Relaxed surfaces of KTa4C2N4 (P21/m)

Miller indices refer to the conventional cell with roughly a = 5.4 Å, b = 6.2 Å, c = 9.1 Å, beta = 101.4°. A slab's termination, or an adsorbate's site, needn't be the most stable one. Unless it was free, the lattice is the bulk crystal's, which may come from another functional.

A (001) slab (4 C, 2 K, 8 N and 8 Ta atoms), relaxed in r2SCAN:
22
Lattice="5.5214 0 0 0 6.1952 0 0 0 24.7707" pbc="T T F"
K 0.77 1.549 8.024
N 1.652 0.014 10.043
N 4.436 1.549 10.043
N 1.652 3.084 10.043
N 4.426 4.646 10.059
Ta 2.739 1.549 11.022
Ta 5.471 3.112 11.029
Ta 2.709 4.646 10.97
Ta 5.471 6.181 11.029
C 3.469 0 12.385
C 0.705 1.549 12.391
C 3.469 3.098 12.385
C 0.712 4.646 12.379
Ta 1.468 0.014 13.742
Ta 1.468 3.083 13.742
Ta 4.2 4.646 13.749
Ta 4.23 1.549 13.801
N 2.513 1.549 14.712
N 5.287 3.112 14.727
N 2.503 4.646 14.728
N 5.287 6.181 14.727
K 0.648 4.646 16.747

A (001) slab with O added as an adsorbate (8 C, 4 K, 16 N, 1 O and 16 Ta atoms), relaxed in r2SCAN with the first 26 atoms held:
45
Lattice="5.5214 6.1952 0 -5.5214 6.1952 0 0 0 24.7707" pbc="T T F"
K 0.77 1.549 6.774
K 0.77 7.744 6.774
N -1.085 1.549 8.793
N 1.652 3.084 8.793
N -1.095 4.646 8.809
N -3.87 6.209 8.793
N 1.652 6.209 8.793
N -1.085 7.744 8.793
N 1.652 9.279 8.793
N -1.095 10.842 8.809
Ta -2.812 4.646 9.72
Ta 2.709 4.646 9.72
Ta -0.051 3.112 9.779
Ta -0.051 6.181 9.779
Ta 5.471 6.181 9.779
Ta -2.782 7.744 9.772
Ta 2.739 7.744 9.772
Ta -0.051 9.307 9.779
C 0.705 1.549 11.141
C -2.052 3.098 11.135
C 0.712 4.646 11.129
C -2.052 6.195 11.135
C 3.469 6.195 11.135
C 0.705 7.744 11.141
C -2.052 9.293 11.135
C 0.712 10.842 11.129
Ta 1.518 6.241 12.439
Ta 1.518 9.248 12.439
Ta 1.604 3.07 12.463
Ta -1.268 4.697 12.507
Ta -3.917 6.222 12.463
Ta -1.268 10.791 12.507
Ta -1.186 1.549 12.63
N -0.223 3.104 13.427
N 5.298 6.189 13.427
N 2.535 7.744 13.447
N 2.554 4.625 13.465
N -2.967 4.668 13.465
N -0.171 6.099 13.568
N -3.101 7.744 13.603
N -0.171 9.389 13.568
Ta -1.179 7.744 14.083
K 0.749 4.607 15.562
K 0.749 10.881 15.562
O -1.068 7.744 15.853

A (001) slab (8 C, 4 K, 16 N and 16 Ta atoms), relaxed in r2SCAN with the first 26 atoms held:
44
Lattice="5.5214 6.1952 0 -5.5214 6.1952 0 0 0 24.7707" pbc="T T F"
K 0.77 1.549 6.774
K 0.77 7.744 6.774
N -1.085 1.549 8.793
N 1.652 3.084 8.793
N -1.095 4.646 8.809
N -3.87 6.209 8.793
N 1.652 6.209 8.793
N -1.085 7.744 8.793
N 1.652 9.279 8.793
N -1.095 10.842 8.809
Ta -2.812 4.646 9.72
Ta 2.709 4.646 9.72
Ta -0.051 3.112 9.779
Ta -0.051 6.181 9.779
Ta 5.471 6.181 9.779
Ta -2.782 7.744 9.772
Ta 2.739 7.744 9.772
Ta -0.051 9.307 9.779
C 0.705 1.549 11.141
C -2.052 3.098 11.135
C 0.712 4.646 11.129
C -2.052 6.195 11.135
C 3.469 6.195 11.135
C 0.705 7.744 11.141
C -2.052 9.293 11.135
C 0.712 10.842 11.129
Ta 1.467 3.083 12.492
Ta -1.323 4.646 12.499
Ta -4.054 6.21 12.492
Ta 1.467 6.21 12.492
Ta -1.293 7.744 12.55
Ta 1.467 9.278 12.492
Ta -1.323 10.842 12.499
Ta -1.293 1.549 12.55
N -0.234 3.112 13.478
N -3.02 4.646 13.478
N 2.502 4.647 13.478
N -0.234 6.181 13.478
N 5.287 6.181 13.478
N -3.009 7.744 13.463
N 2.512 7.744 13.463
N -0.234 9.307 13.478
K 0.646 4.647 15.492
K 0.646 10.841 15.492
